Relaxed structures from a DFT study of the reaction Hf-O + CH3OH → Hf-OCH3 + H-O of one molecule with one Hf-O bond in amorphous HfO2

They can include metastable forms, forms that only their symmetry keeps from distorting, and reference structures, such as a clean host or a free molecule. Many lattices were held, and may come from another functional. Learned potentials proposed many of the starting structures, and made any amorphous part.

A cell of the film after the reaction (1 C, 4 H, 36 Hf and 73 O atoms), relaxed in r2SCAN+rVV10:
114
Lattice="10.9357 -0.0286 -0.0295 -0.025 11.1974 -0.152 -0.031 -0.1551 10.9693" pbc="T T T"
Hf 2.131 6.037 0.007
O 3.459 9.24 0.092
O 4.277 6.361 0.161
Hf 10.319 8.118 0.174
O 10.26 0.917 0.303
O 7.744 0.802 0.48
Hf 8.078 5.638 0.521
Hf 5.066 8.191 1.042
O 9.218 4.071 1.105
O 2.06 0.199 1.227
O 2.764 4.523 1.22
O 1.217 7.382 1.176
O 4.199 2.471 1.321
Hf 4.798 4.472 1.33
O 5.575 10.372 1.289
Hf 5.97 1.264 1.433
O 6.605 6.83 1.395
Hf 1.948 9.297 1.542
Hf 2.216 2.262 1.614
O 9.491 6.888 1.615
Hf 9.063 10.935 1.596
O 0.482 3.386 1.823
O 6.417 3.196 2.01
O 10.665 9.344 1.994
O 3.42 7.998 2.275
O 8.15 9.392 2.648
O 7.633 0.748 2.894
O 8.042 5.291 2.895
Hf 10.158 4.473 2.97
O 5.016 5.269 3.15
O 5.626 8.465 3.062
O 5.151 0.774 3.316
O 10.048 0.352 3.448
Hf 9.646 8.064 3.435
Hf 6.407 10.305 3.364
O 1.96 1.601 3.538
Hf 6.63 6.703 3.516
O 2.264 9.853 3.529
Hf 7.124 3.68 3.777
O 9.043 3.086 3.887
O 10.584 6.277 3.988
Hf 3.777 8.434 4.23
Hf 0.802 11.071 4.252
O 0.752 4.112 4.433
O 8.059 7.516 4.606
O 4.084 3.183 4.817
O 2.693 6.606 4.761
O 10.685 9.208 4.755
Hf 8.759 1.204 4.896
Hf 4.952 1.405 5.148
O 6.833 2.245 5.12
O 6.522 5.085 5.112
O 5.243 7.159 5.093
O 4.949 10.078 5.069
O 7.253 10.942 5.107
Hf 4.226 5.26 5.23
O 0.141 1.666 5.316
Hf 1.943 2.682 5.304
Hf 0.947 5.826 5.548
O 3.088 0.906 5.847
O 2.876 8.876 6.017
O 2.538 4.521 6.305
H 2.19 8.254 6.29
O 1.014 10.885 6.345
O 9.429 11.044 6.256
O 9.069 2.437 6.617
Hf 6.721 6.435 6.709
O 0.14 7.338 6.653
Hf 6.351 10.222 6.774
Hf 10.602 9.329 6.869
O 4.833 5.672 7.092
O 7.004 8.392 7.064
Hf 2.929 10.636 7.11
O 5.429 0.99 7.174
O 8.466 5.491 7.22
Hf 10.675 1.292 7.289
O 1.528 2.318 7.416
O 0.333 4.945 7.438
O 4.693 9.847 7.947
H 1.874 7.224 8.026
O 1.509 9.252 8.025
Hf 8.371 3.552 8.137
O 6.372 3.908 8.11
O 9.409 8.317 8.181
Hf 10.053 6.319 8.31
H 3.3 8.204 8.282
Hf 2.021 4.05 8.361
C 2.232 8.127 8.502
O 7.385 10.45 8.541
O 10.544 10.952 8.589
Hf 5.534 2.158 8.769
O 6.49 6.63 8.771
O 9.939 2.185 9.035
O 3.952 3.398 8.961
O 7.504 1.928 9.105
O 2.96 5.717 9.069
O 2.877 0.035 9.215
Hf 5.004 5.323 9.159
Hf 7.574 8.425 9.193
H 2.089 8.064 9.572
O 9.222 4.579 9.659
Hf 8.726 0.406 9.756
O 0.306 6.745 9.877
Hf 4.559 10.265 9.948
O 1 4.362 10.092
O 8.64 6.967 10.179
O 5.861 8.715 10.219
Hf 1.099 0.038 10.313
O 5.28 0.931 10.377
O 1.459 2.024 10.658
O 0.784 9.377 10.72
O 8.856 9.562 10.687
Hf 10.557 3.072 10.818
O 6.181 4.504 10.757

A cell of the film with the gas or its products, at a minimum along the reaction's path (1 C, 4 H, 36 Hf and 73 O atoms), relaxed in r2SCAN+rVV10:
114
Lattice="10.9357 -0.0286 -0.0295 -0.025 11.1974 -0.152 -0.031 -0.1551 10.9693" pbc="T T T"
Hf 2.115 5.981 0.056
Hf 10.304 8.095 0.127
O 3.433 9.131 0.054
O 4.259 6.298 0.211
O 10.239 0.912 0.324
O 7.715 0.748 0.491
Hf 8.051 5.607 0.546
O 9.161 4.029 1.141
Hf 5.044 8.156 1.088
O 2.06 0.184 1.178
O 1.178 7.363 1.16
O 4.185 2.424 1.306
O 2.745 4.471 1.277
Hf 5.935 1.194 1.434
Hf 4.792 4.422 1.369
O 6.578 6.784 1.44
O 5.551 10.305 1.355
Hf 1.937 9.267 1.5
Hf 2.198 2.268 1.624
O 9.464 6.87 1.581
Hf 9.058 10.905 1.617
O 0.446 3.38 1.829
O 10.651 9.329 1.897
O 6.391 3.123 2.046
O 3.378 7.984 2.296
O 8.137 9.358 2.637
O 7.625 0.698 2.921
O 8.026 5.252 2.94
Hf 10.119 4.428 3.006
O 5.589 8.412 3.116
O 5.018 5.19 3.196
O 5.133 0.73 3.327
Hf 9.637 8.021 3.389
O 2.251 9.892 3.427
Hf 6.382 10.244 3.373
O 10.064 0.289 3.471
O 1.899 1.625 3.515
Hf 6.598 6.668 3.569
Hf 7.09 3.634 3.809
O 9.007 3.028 3.918
O 10.603 6.251 3.944
Hf 3.66 8.399 4.313
Hf 0.837 11.027 4.3
O 0.678 4.081 4.5
O 8.069 7.507 4.575
O 2.685 6.505 4.736
O 10.691 9.174 4.702
Hf 8.741 1.137 4.9
O 4.04 3.126 4.859
O 6.784 2.192 5.148
O 4.897 10.06 5.124
O 7.22 10.888 5.128
Hf 4.911 1.341 5.152
O 6.503 5.046 5.156
O 5.203 7.122 5.156
O 0.118 1.601 5.347
Hf 1.9 2.659 5.321
Hf 4.197 5.202 5.266
Hf 0.933 5.815 5.564
O 2.981 0.813 5.713
O 2.606 8.942 5.875
O 2.502 4.478 6.348
O 9.399 10.951 6.266
O 0.968 10.817 6.452
O 9.029 2.345 6.641
O 10.863 7.203 6.575
Hf 6.663 6.368 6.765
Hf 10.556 9.242 6.793
Hf 6.324 10.139 6.779
Hf 2.969 10.517 6.943
O 4.792 5.597 7.141
O 7.014 8.323 7.08
O 5.283 0.872 7.196
Hf 10.655 1.21 7.31
O 8.409 5.417 7.262
O 1.504 2.256 7.423
O 0.322 4.91 7.486
H 3.168 7.868 7.573
O 4.644 9.662 7.916
H 1.76 6.897 8.02
O 6.335 3.823 8.144
O 1.447 8.932 8.137
Hf 8.338 3.474 8.156
C 2.323 7.784 8.243
O 9.406 8.311 8.223
Hf 10.002 6.275 8.316
Hf 1.965 3.965 8.414
O 7.333 10.403 8.548
O 10.546 10.881 8.621
Hf 5.489 2.059 8.778
O 6.437 6.582 8.818
O 3.923 3.289 8.985
O 2.785 -0.127 9.14
O 7.469 1.845 9.11
O 9.922 2.126 9.052
O 2.961 5.575 9.147
H 1.144 9.064 9.124
Hf 4.99 5.222 9.201
Hf 7.545 8.38 9.207
H 2.664 7.78 9.271
O 9.177 4.508 9.693
Hf 8.706 0.334 9.77
O 0.33 6.762 9.824
Hf 4.484 10.164 9.874
O 0.932 4.362 10.139
O 8.629 6.912 10.162
Hf 1.095 0.11 10.321
O 5.856 8.688 10.26
O 5.219 0.815 10.373
O 1.456 2.06 10.641
O 0.814 9.34 10.562
O 8.841 9.533 10.682
Hf 10.491 3.055 10.842
O 6.173 4.449 10.799

A cell of the film after the reaction (1 C, 4 H, 36 Hf and 73 O atoms), relaxed in r2SCAN+rVV10:
114
Lattice="10.9357 -0.0286 -0.0295 -0.025 11.1974 -0.152 -0.031 -0.1551 10.9693" pbc="T T T"
Hf 2.127 5.974 0.032
Hf 10.328 8.072 0.128
O 3.462 9.141 0.07
O 4.275 6.286 0.177
O 10.239 0.908 0.345
O 7.694 0.71 0.53
Hf 8.076 5.581 0.51
O 9.206 4.019 1.118
Hf 5.067 8.139 1.071
O 2.11 0.168 1.246
O 1.191 7.33 1.171
O 4.205 2.43 1.321
Hf 4.827 4.422 1.336
O 2.776 4.47 1.272
O 5.551 10.29 1.343
O 6.586 6.731 1.42
Hf 5.923 1.186 1.456
Hf 1.96 9.221 1.525
O 9.454 6.85 1.554
Hf 9.064 10.86 1.62
Hf 2.227 2.273 1.658
O 0.473 3.355 1.842
O 10.642 9.287 1.935
O 6.44 3.117 1.989
O 3.408 7.93 2.281
O 8.135 9.32 2.634
O 7.633 0.671 2.922
O 8.063 5.23 2.935
Hf 10.135 4.392 3.004
O 5.622 8.38 3.087
O 5.092 5.121 3.194
O 5.132 0.715 3.334
Hf 9.644 7.97 3.352
O 2.28 9.852 3.45
Hf 6.385 10.224 3.37
O 10.066 0.286 3.454
O 1.942 1.581 3.561
Hf 6.635 6.644 3.553
Hf 7.08 3.625 3.782
O 9.006 3.007 3.906
O 10.646 6.214 3.905
Hf 0.849 11.045 4.229
Hf 3.711 8.352 4.293
O 0.707 4.039 4.509
O 8.094 7.473 4.585
O 10.727 9.138 4.613
O 2.736 6.428 4.673
Hf 8.732 1.131 4.877
O 4.057 3.08 4.873
O 6.802 2.172 5.102
O 5.247 7.095 5.13
O 4.961 10.029 5.097
O 7.255 10.871 5.102
Hf 4.929 1.291 5.186
O 6.543 5.025 5.165
O 0.102 1.609 5.337
Hf 4.241 5.161 5.255
Hf 1.934 2.619 5.37
Hf 0.979 5.779 5.522
O 3.044 0.783 5.864
O 2.671 8.806 5.863
O 2.537 4.449 6.337
O 0.934 10.817 6.342
O 9.393 10.91 6.296
O 10.833 7.139 6.507
Hf 10.609 9.156 6.641
O 9.017 2.315 6.65
Hf 6.688 6.385 6.747
Hf 6.379 10.165 6.779
Hf 2.875 10.358 7.003
O 4.804 5.62 7.122
O 7.1 8.34 7.084
O 5.496 0.934 7.194
Hf 10.636 1.175 7.269
O 8.435 5.438 7.271
O 1.469 2.257 7.445
O 0.354 4.913 7.47
H 1.773 7.084 7.945
O 1.37 9.111 7.947
O 4.702 9.733 7.903
H 3.191 8.082 8.021
Hf 8.347 3.495 8.143
O 6.353 3.846 8.098
Hf 10.045 6.272 8.3
O 9.535 8.376 8.264
Hf 1.996 3.991 8.387
C 2.151 8.01 8.362
O 7.373 10.431 8.569
O 10.491 10.824 8.733
Hf 5.513 2.099 8.79
O 6.444 6.606 8.791
H 10.35 9.845 8.852
O 9.949 2.054 9.046
O 3.938 3.332 8.98
O 2.798 11.043 9.037
O 2.944 5.655 9.097
O 7.475 1.95 9.227
Hf 4.984 5.267 9.176
Hf 7.583 8.392 9.199
H 2.135 7.975 9.445
O 9.228 4.481 9.669
Hf 8.653 0.408 9.831
O 0.319 6.676 9.867
Hf 4.532 10.169 9.887
O 0.992 4.303 10.129
O 8.643 6.895 10.122
O 5.894 8.677 10.249
Hf 1.187 0.044 10.406
O 5.235 0.831 10.378
O 1.487 2.012 10.701
O 6.185 4.445 10.746
O 0.787 9.351 10.69
O 8.856 9.518 10.684
Hf 10.536 3.011 10.838

A cell of the film after the reaction (1 C, 4 H, 36 Hf and 73 O atoms), relaxed in r2SCAN+rVV10:
114
Lattice="10.9357 -0.0286 -0.0295 -0.025 11.1974 -0.152 -0.031 -0.1551 10.9693" pbc="T T T"
O 3.456 9.044 -0.004
Hf 2.318 5.936 0.073
O 4.379 6.293 0.101
Hf 10.317 8.074 0.14
O 10.257 0.711 0.285
O 7.679 0.63 0.453
Hf 8.127 5.663 0.589
O 9.376 4.126 0.949
O 2.083 0.064 1.126
Hf 4.843 4.238 1.091
O 1.206 7.226 1.08
Hf 5.098 8.166 1.051
O 4.173 2.29 1.333
O 2.82 4.48 1.323
Hf 5.894 1.081 1.387
O 6.724 6.962 1.402
O 5.552 10.233 1.35
Hf 1.97 9.172 1.473
Hf 2.2 2.117 1.574
O 9.51 6.934 1.605
Hf 9.058 10.834 1.591
O 0.518 3.295 1.714
O 6.474 3.018 1.781
O 10.693 9.267 1.891
O 3.412 7.892 2.233
O 8.146 9.314 2.714
O 8.073 5.199 2.778
O 7.622 0.653 2.876
Hf 10.2 4.353 2.913
O 5.21 5.058 2.974
O 5.577 8.395 3.114
O 10.076 0.262 3.414
O 5.154 0.709 3.369
Hf 9.623 7.964 3.405
O 2.271 9.768 3.442
Hf 6.359 10.227 3.396
O 1.86 1.527 3.457
Hf 6.607 6.621 3.45
Hf 7.062 3.591 3.592
O 9.015 2.99 3.77
O 10.629 6.18 3.877
Hf 0.859 10.992 4.239
Hf 3.677 8.318 4.285
O 0.729 4.014 4.428
O 2.775 6.432 4.598
O 8.077 7.317 4.615
O 10.678 9.156 4.64
O 4.048 3.096 4.654
Hf 8.747 1.143 4.806
O 6.82 2.238 5.047
O 6.566 4.981 5.007
O 5.253 7.043 5.053
O 7.207 10.93 5.093
Hf 4.954 1.393 5.214
Hf 4.312 5.123 5.167
O 4.88 9.994 5.151
O 0.161 1.504 5.323
Hf 1.957 2.614 5.277
Hf 1.02 5.796 5.463
O 2.976 0.762 5.613
O 2.696 8.738 5.99
O 2.59 4.493 6.186
O 9.383 10.908 6.167
O 0.036 7.264 6.515
O 1.033 10.65 6.467
O 9.058 2.291 6.589
Hf 6.853 6.372 6.556
Hf 10.452 9.251 6.697
Hf 6.416 10.141 6.769
Hf 3.144 10.43 6.791
O 4.995 5.531 7.039
O 7.164 8.321 6.968
O 8.53 5.318 7.093
O 5.383 0.747 7.183
Hf 10.66 1.135 7.274
O 1.312 2.377 7.364
O 0.585 4.993 7.399
O 3.843 2.729 7.524
H 2.063 7.1 7.578
H 3.823 7.293 7.577
O 4.743 9.553 7.849
Hf 8.359 3.368 8.118
O 6.384 3.833 8.229
Hf 2.325 3.879 8.211
Hf 10.089 6.151 8.153
C 2.955 7.103 8.199
O 9.509 8.212 8.194
O 7.451 10.314 8.521
O 10.528 10.769 8.54
O 6.7 6.581 8.652
Hf 5.318 2.159 8.753
O 2.682 10.757 8.825
O 3.097 5.84 8.879
H 2.868 7.904 8.943
O 7.4 1.757 8.999
O 9.888 2.008 9.055
Hf 5.243 5.329 9.157
Hf 7.662 8.334 9.166
O 9.514 4.457 9.383
H 0.99 7.745 9.43
O 0.57 6.88 9.618
Hf 8.684 0.336 9.758
Hf 4.483 10.07 9.766
O 4.204 3.633 9.871
O 1.236 4.363 10.014
O 8.808 6.8 10.115
Hf 1.066 -0.07 10.244
O 5.902 8.631 10.181
O 5.128 0.739 10.296
O 1.491 1.91 10.541
Hf 10.709 3.118 10.647
O 0.86 9.211 10.558
O 8.851 9.408 10.702
O 6.442 4.656 10.786

A cell of the film after the gas was taken out (36 Hf and 72 O atoms), relaxed in r2SCAN+rVV10:
108
Lattice="10.9357 -0.0286 -0.0295 -0.025 11.1974 -0.152 -0.031 -0.1551 10.9693" pbc="T T T"
Hf 10.324 8.015 0.023
O 3.442 9.141 -0.004
Hf 2.178 6.016 0.143
O 10.215 0.578 0.306
O 7.624 0.657 0.458
Hf 8.035 5.668 0.669
O 9.37 4.179 0.831
Hf 5.048 8.271 1.045
Hf 4.786 4.279 1.117
O 2.043 0.074 1.171
O 4.124 2.337 1.27
O 1.111 7.277 1.253
Hf 5.864 1.121 1.424
O 2.805 4.555 1.358
O 6.553 6.94 1.399
O 5.489 10.272 1.371
O 9.402 6.96 1.546
Hf 1.927 9.179 1.491
Hf 2.151 2.113 1.562
Hf 8.97 10.791 1.596
O 0.501 3.363 1.684
O 6.389 3.066 1.847
O 10.643 9.29 1.943
O 3.391 7.878 2.201
O 8.048 9.269 2.695
O 7.957 5.176 2.812
O 7.531 0.636 2.864
Hf 10.059 4.333 2.891
O 5.173 5.155 2.959
O 5.507 8.408 3.17
Hf 9.598 7.993 3.31
O 9.978 0.252 3.42
O 1.808 1.517 3.443
Hf 6.509 6.63 3.431
Hf 6.262 10.28 3.438
O 5.113 0.786 3.462
O 2.194 9.688 3.51
O 8.866 2.981 3.749
Hf 6.833 3.57 3.743
O 10.585 6.196 3.806
Hf 3.65 8.282 4.313
Hf 0.692 10.825 4.255
O 0.478 3.992 4.476
O 4.656 3.29 4.575
O 2.807 6.39 4.585
O 8.063 7.295 4.575
O 10.462 9.177 4.713
Hf 8.717 1.157 4.858
O 7.29 10.781 5.06
O 6.906 2.145 5.167
Hf 1.721 2.505 5.19
O 6.572 5.053 5.172
O 5.271 7.057 5.241
O 4.86 9.981 5.206
O 0.057 1.399 5.331
Hf 4.927 1.5 5.397
Hf 4.324 5.16 5.382
Hf 1.008 5.804 5.37
O 2.968 0.759 5.653
O 2.548 4.247 5.826
O 2.672 8.603 6.026
O 9.281 11.025 6.346
Hf 7.331 6.568 6.368
O 10.852 7.248 6.431
O 0.93 10.547 6.449
O 9.173 2.403 6.614
Hf 10.202 9.228 6.823
Hf 6.469 10.124 6.761
Hf 3.06 10.325 6.766
O 7.864 8.526 6.925
O 8.735 5.405 7.106
O 5.697 0.761 7.216
O 4.1 2.634 7.215
Hf 10.691 1.134 7.342
O 1.381 2.388 7.348
O 0.994 5.207 7.382
O 4.058 5.411 7.482
O 4.764 9.536 7.797
Hf 2.597 3.903 8.014
Hf 8.445 3.456 8.095
O 6.449 4.001 8.108
Hf 10.405 6.185 8.217
O 6.515 6.81 8.245
O 9.798 8.187 8.578
O 7.381 10.34 8.61
O 10.497 10.761 8.575
Hf 5.439 2.213 8.705
O 2.666 10.732 8.796
O 7.458 1.916 9.067
O 9.931 2.009 9.113
Hf 5.314 5.438 9.106
O 9.767 4.459 9.225
Hf 7.694 8.351 9.196
O 4.185 3.666 9.596
Hf 4.488 10.097 9.704
Hf 8.666 0.377 9.792
O 1.539 4.317 9.865
O 0.531 6.604 9.9
O 8.574 6.704 10.11
O 5.127 0.779 10.238
O 5.896 8.602 10.172
Hf 1.031 -0.117 10.278
O 1.439 1.872 10.572
Hf 10.841 3.242 10.551
O 0.835 9.201 10.63
O 4.128 6.213 10.733
O 8.768 9.358 10.744
O 6.341 4.678 10.767

A cell of the film with the gas or its products, at a minimum along the reaction's path (1 C, 4 H, 36 Hf and 73 O atoms), relaxed in r2SCAN+rVV10:
114
Lattice="10.5653 0.1429 -0.1577 0.1421 10.8623 -0.1032 -0.16 -0.1012 11.0849" pbc="T T T"
O 4.673 1.277 0.12
O 4.422 3.805 0.137
Hf 7.695 8.936 0.055
Hf 1.563 9.405 0.335
O 8.602 10.763 0.358
O 7.021 2.364 0.487
Hf 0.141 6.213 0.489
O 0.406 0.303 0.691
Hf 5.58 5.873 0.823
O 10.445 4.229 0.877
H 2.684 7.042 0.977
O 6.259 7.797 1.066
Hf 8.529 3.623 1.215
Hf 2.41 4.089 1.217
Hf 4.393 10.674 1.348
H 4.231 7.75 1.477
O 0.435 8.214 1.485
O 6.344 10.274 1.64
Hf 5.376 2.721 1.7
C 3.176 7.675 1.703
H 2.851 8.695 1.74
O 3.919 5.315 1.839
O 9.316 1.958 2.046
O 6.658 4.455 1.951
O 9.54 6.306 2.019
O 2.352 10.408 2.042
O 1.457 5.57 2.166
O 8.332 8.962 2.168
Hf 7.987 0.339 2.365
O 3.83 1.582 2.424
Hf 0.616 1.003 2.574
O 1.508 2.959 2.812
O 6.676 1.823 3.036
O 5.649 6.519 3.038
O 2.994 7.297 3.02
Hf 9.918 7.989 3.064
O 8.755 4.194 3.219
Hf 6.422 8.562 3.167
O 4.551 9.454 3.168
O 9.961 10.741 3.308
Hf 0.146 4.619 3.402
O 4.598 3.668 3.478
H 2.224 7.863 3.487
Hf 7.091 5.222 3.924
Hf 3.872 5.642 3.911
O 7.942 7.166 3.884
O 1.771 0.858 4.23
O 1.425 8.7 4.182
O 7.377 10.47 4.163
Hf 3.148 2.454 4.319
Hf 2.971 10.056 4.294
O 0.305 6.283 4.498
O 4.314 0.712 4.831
O 2.498 4.413 4.889
Hf 6.372 1.535 5.024
O 9.718 8.488 5.117
O 0.038 3.539 5.228
O 6.938 3.552 5.275
O 5.353 5.533 5.322
O 6.082 8.131 5.294
Hf 9.253 10.539 5.295
O 3.19 7.143 5.448
O 8.407 5.461 5.608
O 8.33 1.583 5.714
Hf 1.201 7.438 5.88
O 4.768 2.734 5.967
Hf 7.973 7.486 5.963
Hf 8.898 3.557 6.138
O 2.949 10.202 6.35
O 2.404 2.161 6.38
O 0.064 0.272 6.5
Hf 1.479 3.918 6.697
Hf 4.796 7.278 6.693
O 8.127 9.481 6.684
O 5.985 0.592 6.894
Hf 4.014 0.987 6.918
Hf 5.675 4.266 6.949
O 1.414 5.926 7.307
O 6.587 6.362 7.359
O 0.791 8.694 7.404
O 10.298 3.729 7.595
O 4.147 5.343 7.655
O 9.07 7.05 7.691
O 5.39 8.947 7.774
Hf 1.416 10.695 7.809
O 7.527 4 7.981
Hf 6.968 10.197 8.143
O 3.374 7.695 8.286
O 5.147 2.768 8.619
O 3.067 0.689 8.698
O 2.252 3.721 8.678
Hf 10.196 8.227 8.819
O 7.686 1.084 8.902
O 0.309 1.369 9.017
Hf 2.676 5.899 9.032
Hf 7.869 6.005 9.068
O 8.701 9.583 9.209
Hf 6.962 2.782 9.61
O 0.606 9.853 9.584
O 9.73 5.26 9.706
O 6.63 7.432 9.73
Hf 4.751 8.345 9.663
Hf 0.269 3.359 9.779
Hf 3.488 2.303 9.884
Hf 9.441 0.559 10.02
O 6.118 9.87 10.031
O 1.156 7.401 10.155
O 9.037 2.645 10.337
O 4.194 6.433 10.371
O 9.016 7.443 10.51
O 7.023 4.773 10.57
O 1.623 5.024 10.68
O 3.422 9.427 10.879
O 1.808 2.446 10.996

A cell of the film with the gas or its products, at a minimum along the reaction's path (1 C, 4 H, 36 Hf and 73 O atoms), relaxed in r2SCAN+rVV10:
114
Lattice="10.5653 0.1429 -0.1577 0.1421 10.8623 -0.1032 -0.16 -0.1012 11.0849" pbc="T T T"
O 4.612 1.233 0.045
O 1.97 2.609 -0.041
Hf 7.671 8.971 -0.01
O 4.453 3.782 0.11
Hf 1.53 9.416 0.304
O 8.676 10.726 0.308
O 7.006 2.228 0.394
Hf 0.136 6.246 0.516
O 0.418 0.343 0.625
Hf 5.689 5.842 0.603
O 5.64 8.202 0.775
O 10.37 4.329 0.909
Hf 8.466 3.558 1.163
Hf 2.598 4.08 1.285
Hf 4.378 10.568 1.275
H 3.501 7.682 1.412
O 0.627 8.132 1.544
O 6.424 10.346 1.507
Hf 5.354 2.571 1.615
O 4.052 5.595 1.687
O 6.542 4.246 1.931
O 9.308 1.928 2.029
O 8.32 8.882 2.028
O 2.327 10.355 1.974
O 9.672 6.377 2.125
O 6.698 6.585 2.161
Hf 7.991 0.335 2.324
O 3.831 1.451 2.395
O 1.704 5.461 2.423
Hf 0.611 0.958 2.523
C 3.322 7.752 2.487
H 2.483 7.073 2.686
H 2.859 8.692 2.69
O 1.432 2.878 2.777
Hf 6.36 8.584 2.84
O 6.647 1.803 3.011
O 4.059 3.708 3.05
O 8.75 4.201 3.125
Hf 9.988 8.096 3.099
O 4.68 9.799 3.15
O 4.486 7.453 3.22
O 9.94 10.623 3.243
Hf 0.15 4.601 3.412
Hf 7.187 5.324 3.731
Hf 3.624 5.629 3.763
O 7.754 7.366 4.015
O 7.396 10.479 4.095
O 1.717 0.791 4.22
Hf 3.024 2.403 4.277
O 1.343 8.804 4.282
Hf 2.974 10.03 4.31
O 0.27 6.295 4.503
H 5.154 7.83 4.642
O 4.223 0.749 4.87
O 2.392 4.389 4.906
O 5.334 5.507 4.918
Hf 6.348 1.488 4.975
O 10.525 3.682 5.061
O 6.918 3.518 5.189
O 9.667 8.464 5.166
O 5.74 8.235 5.332
Hf 9.232 10.509 5.261
O 3.102 7.135 5.393
O 8.348 5.483 5.537
O 8.292 1.555 5.702
O 4.688 2.808 5.784
Hf 1.132 7.484 5.846
Hf 7.823 7.496 5.998
Hf 8.829 3.545 6.11
O 2.313 2.188 6.39
O 2.953 10.219 6.377
O -0.004 0.272 6.528
O 7.986 9.48 6.587
Hf 1.394 3.953 6.709
Hf 5.632 4.321 6.735
Hf 4.562 7.246 6.815
O 5.908 0.6 6.864
Hf 3.959 1.1 6.91
O 1.321 5.953 7.327
O 6.455 6.328 7.251
O 0.742 8.701 7.413
O 4.039 5.321 7.493
O 10.207 3.726 7.604
O 8.951 7.051 7.69
Hf 1.394 10.683 7.794
O 7.422 4.007 7.915
O 5.465 8.763 7.86
Hf 6.897 10.202 8.09
O 3.278 7.727 8.33
O 5.058 2.724 8.516
O 3.028 0.697 8.687
O 2.17 3.768 8.706
O 7.691 1.088 8.818
Hf 10.156 8.192 8.805
O 0.346 1.39 9.041
Hf 7.859 5.891 9.002
Hf 2.542 5.914 9.074
O 8.616 9.546 9.134
Hf 6.873 2.722 9.537
O 0.518 9.835 9.556
O 9.738 5.313 9.677
Hf 0.251 3.37 9.825
Hf 4.73 8.292 9.773
Hf 3.423 2.298 9.86
O 6.629 7.188 9.912
Hf 9.42 0.56 9.954
O 6.102 9.868 9.964
O 1.149 7.38 10.123
O 4.164 6.333 10.22
O 9.025 2.639 10.315
O 7.108 4.622 10.539
O 9.083 7.519 10.567
O 1.635 5.055 10.799
O 3.297 9.395 10.802

A cell of the film after the reaction (1 C, 4 H, 36 Hf and 73 O atoms), relaxed in r2SCAN+rVV10:
114
Lattice="10.5653 0.1429 -0.1577 0.1421 10.8623 -0.1032 -0.16 -0.1012 11.0849" pbc="T T T"
O 4.639 1.245 0.037
Hf 7.644 8.939 0
O 4.463 3.792 0.104
Hf 1.542 9.42 0.309
O 8.641 10.708 0.306
O 7.013 2.249 0.38
Hf 0.15 6.234 0.501
O 0.392 0.336 0.633
Hf 5.678 5.854 0.631
O 5.727 8.09 0.733
O 10.41 4.305 0.9
Hf 8.494 3.552 1.161
Hf 2.595 4.072 1.281
H 3.424 7.603 1.313
Hf 4.368 10.611 1.277
O 0.566 8.157 1.515
O 6.387 10.287 1.512
Hf 5.369 2.6 1.607
O 4.034 5.583 1.673
O 6.589 4.244 1.925
O 9.275 1.901 2.028
O 8.273 8.847 2.041
O 2.312 10.41 1.963
O 9.678 6.351 2.101
Hf 7.96 0.288 2.322
O 6.529 6.543 2.324
O 3.818 1.5 2.37
O 1.713 5.456 2.427
C 3.245 7.771 2.38
Hf 0.586 0.963 2.532
H 2.835 8.748 2.518
H 2.394 7.14 2.648
O 1.436 2.876 2.777
Hf 6.285 8.529 2.923
O 6.632 1.775 2.997
O 4.108 3.73 3.081
O 8.78 4.185 3.126
Hf 9.948 8.073 3.095
O 4.646 9.823 3.145
O 4.373 7.512 3.17
O 9.914 10.61 3.249
Hf 0.171 4.601 3.424
Hf 7.211 5.281 3.769
Hf 3.643 5.673 3.751
O 7.874 7.313 4.001
O 7.365 10.466 4.123
O 1.704 0.802 4.221
O 1.352 8.786 4.25
Hf 3.025 2.42 4.268
Hf 2.946 10.027 4.285
O 0.259 6.296 4.511
O 4.224 0.768 4.851
O 2.394 4.406 4.893
Hf 6.34 1.514 4.964
O 5.338 5.587 4.966
O -0.022 3.515 5.221
O 6.927 3.541 5.168
O 5.902 8.325 5.248
O 9.707 8.488 5.178
Hf 9.226 10.521 5.265
O 3.102 7.141 5.381
H 5.991 9.257 5.523
O 8.401 5.449 5.557
O 8.279 1.561 5.702
O 4.717 2.814 5.799
Hf 1.147 7.488 5.842
Hf 7.94 7.469 5.987
Hf 8.854 3.529 6.124
O 2.333 2.195 6.377
O 2.958 10.226 6.355
O -0.004 0.277 6.526
O 8.005 9.47 6.598
Hf 1.411 3.957 6.698
Hf 5.655 4.338 6.743
Hf 4.623 7.255 6.711
O 5.913 0.548 6.823
Hf 3.97 1.097 6.898
O 6.51 6.361 7.209
O 1.347 5.95 7.314
O 0.773 8.706 7.418
O 4.083 5.343 7.482
O 10.234 3.719 7.604
O 9.039 7.03 7.677
O 5.434 8.826 7.777
Hf 1.402 10.691 7.789
O 7.445 4.023 7.91
Hf 6.922 10.206 8.109
O 3.326 7.699 8.27
O 5.086 2.726 8.508
O 3.038 0.704 8.676
O 2.203 3.769 8.692
O 7.693 1.099 8.809
Hf 10.186 8.205 8.811
O 0.342 1.383 9.037
Hf 2.58 5.912 9.049
Hf 7.895 5.92 9.003
O 8.648 9.555 9.132
Hf 6.897 2.748 9.534
O 0.548 9.844 9.564
O 9.767 5.294 9.678
Hf 4.738 8.291 9.715
Hf 3.449 2.305 9.85
Hf 0.274 3.361 9.822
O 6.652 7.268 9.773
Hf 9.422 0.554 9.967
O 6.097 9.866 9.952
O 1.169 7.384 10.124
O 4.191 6.336 10.208
O 9.035 2.64 10.31
O 7.116 4.667 10.536
O 9.059 7.471 10.535
O 1.661 5.053 10.79
O 3.329 9.383 10.818
O 1.83 2.495 11.028
